Relaxed point defects in Ag2HgSnTeS3 (Cm)

Each is one defect in a periodic cell, named by the atoms that it adds and removes. Nearby atoms may have rearranged, and its site needn't be the most stable one. Unless it was free, the lattice is the bulk crystal's, which may come from another functional.

One interstitial F atom (Ag12FHg6S18Sn6Te6, charge +1), loosely relaxed in HSE06:
49
Lattice="8.3618 -4.066 -6.0557 -8.5178 4.066 -6.0919 8.4398 8.1321 0.0181" pbc="T T T"
Ag -0.121 1.912 -11.203
S 6.307 6.235 -10.753
S 2.182 2.102 -10.634
Hg 6.185 3.955 -9.373
Sn 1.944 4.081 -9.264
Hg 1.967 -0.155 -9.194
Sn 6.018 8.077 -9.222
F 7.21 1.121 -7.961
S 4.165 -0.004 -7.889
S 8.322 4.041 -7.884
S -0.038 4.174 -7.908
S 4.048 8.033 -7.869
Te 12.44 4 -7.645
Te -4.558 4.059 -7.612
Te 4.089 4.175 -7.614
Te 8.18 8.205 -7.575
Te -0.198 8.476 -7.585
Ag 4.147 -1.832 -6.167
Ag 4.464 1.849 -6.186
Ag 8.427 5.851 -6.154
Ag 0.011 6.069 -6.236
Ag -4.195 6.408 -6.192
Ag -0.061 10.976 -6.191
Ag 0.03 2.408 -6.099
Ag 4.067 9.824 -6.123
Ag 12.758 1.747 -5.985
Ag 8.472 2.498 -5.959
Ag 4.093 6.376 -5.904
S 2.205 1.957 -4.923
S -2.219 2.247 -4.905
S -2.133 5.964 -4.801
S 10.544 1.89 -4.72
S 6.3 6.021 -4.741
S 10.474 6.172 -4.72
S 1.969 10.033 -4.715
S 6.371 2.154 -4.596
S 1.949 6.127 -4.604
S 6.075 -2.136 -4.544
Hg 5.964 8.267 -3.558
Sn 2.054 0.065 -3.466
Hg 2.095 3.947 -3.266
Sn -2.283 4.093 -3.263
Hg 10.418 3.979 -3.231
Sn 6.198 4.137 -3.22
Sn 1.893 8.118 -3.221
Hg 6.228 0.045 -3.068
S -0.007 0.446 -2.109
Te -0.106 2.881 -1.772
S 4.228 4.131 -1.843

One interstitial F atom (Ag12FHg6S18Sn6Te6, atomic moments summing to 0.7 μB), relaxed in HSE06:
49
Lattice="8.3618 -4.066 -6.0557 -8.5178 4.066 -6.0919 8.4398 8.1321 0.0181" pbc="T T T"
S 6.266 6.233 -10.756
S 2.109 2.106 -10.71
Hg 6.141 3.993 -9.357
Hg 1.946 -0.11 -9.284
Sn 1.891 4.056 -9.29
Sn 6.084 8.142 -9.293
Sn 6.077 0.185 -9.14
S 4.06 -0.178 -7.879
S 8.379 3.999 -7.938
S -0.089 4.051 -7.938
S 4.129 8.159 -7.915
F 6.361 1.737 -7.797
Te 8.427 -0.298 -7.641
Te -0.236 0.074 -7.604
Te -4.476 4.022 -7.62
Te 12.446 3.974 -7.607
Te 4.008 4.14 -7.605
Te -0.183 8.223 -7.589
Ag 4.259 1.745 -6.196
Ag 8.486 2.199 -6.191
Ag 0.01 5.82 -6.165
Ag 8.419 5.815 -6.214
Ag -4.207 6.379 -6.182
Ag -0.066 10.659 -6.217
Ag 4.135 -1.9 -6.012
Ag 12.694 1.696 -5.988
Ag -0.033 2.391 -6
Ag 4.28 6.448 -6.041
Ag 4.246 9.852 -6.002
Ag 8.478 -2.416 -5.76
S 2.137 1.916 -4.778
S -2.131 5.979 -4.793
S 2.023 10.024 -4.759
S 6.249 -2.107 -4.656
S 10.504 1.893 -4.704
S 6.335 2.172 -4.692
S -2.153 2.284 -4.664
S 6.361 6.054 -4.685
S 2.083 6.196 -4.739
S 10.424 6.195 -4.668
Hg 2.19 4.053 -3.354
Sn 1.963 0.031 -3.274
Sn 1.966 8.122 -3.266
Hg 6.185 8.269 -3.305
Hg 6.212 0.099 -3.207
Hg 10.47 4.013 -3.233
Sn 6.244 4.104 -3.248
S -0.011 0.277 -1.885
S 4.283 4.092 -1.862

One interstitial F atom (Ag12FHg6S18Sn6Te6, charge -1), loosely relaxed in HSE06:
49
Lattice="8.3618 -4.066 -6.0557 -8.5178 4.066 -6.0919 8.4398 8.1321 0.0181" pbc="T T T"
S 2.003 2.126 -10.778
S 6.237 6.238 -10.77
Hg 1.932 -0.008 -9.251
Sn 1.863 4.065 -9.347
Sn 6.077 8.146 -9.336
Hg 6.225 4.067 -9.234
S -0.107 4.089 -7.986
S 4.159 -0.006 -7.893
S 4.13 8.152 -7.943
S 8.344 4.072 -7.757
Te 12.19 4.04 -7.674
Te 8.202 -0.049 -7.577
Te 3.967 4.049 -7.642
Te -4.506 4.081 -7.611
Te -0.28 8.12 -7.589
Te 8.169 8.178 -7.584
Ag 4.285 -1.846 -6.155
Ag 8.476 -2.421 -6.104
Ag 4.227 1.757 -6.081
Ag 12.747 1.794 -6.136
Ag 0.05 2.408 -6.105
Ag 4.302 6.39 -6.149
Ag 4.354 9.868 -6.11
Ag 8.51 2.261 -6.039
Ag 0.105 5.7 -6.046
Ag 8.502 5.877 -6.031
Ag -4.178 6.378 -6.049
Ag 0.114 10.552 -6.049
S 6.327 -2.118 -4.708
S 2.093 1.928 -4.692
S 10.592 1.927 -4.696
S -2.069 2.096 -4.677
S 6.31 2.13 -4.722
S -2.115 5.94 -4.697
S 6.324 6.002 -4.697
S 2.215 6.089 -4.704
S 10.586 6.196 -4.688
F 0.013 8.133 -4.66
S 2.227 10.165 -4.711
Sn 1.66 8.131 -3.456
Sn 1.913 -0.012 -3.264
Sn -2.271 4.039 -3.254
Sn 6.192 4.06 -3.265
Hg 6.159 0.009 -3.242
Hg 2.042 4.067 -3.16
Hg 10.372 4.056 -3.208
Hg 6.049 8.102 -3.158
S 8.378 8.088 -1.897
S 4.266 4.026 -1.827
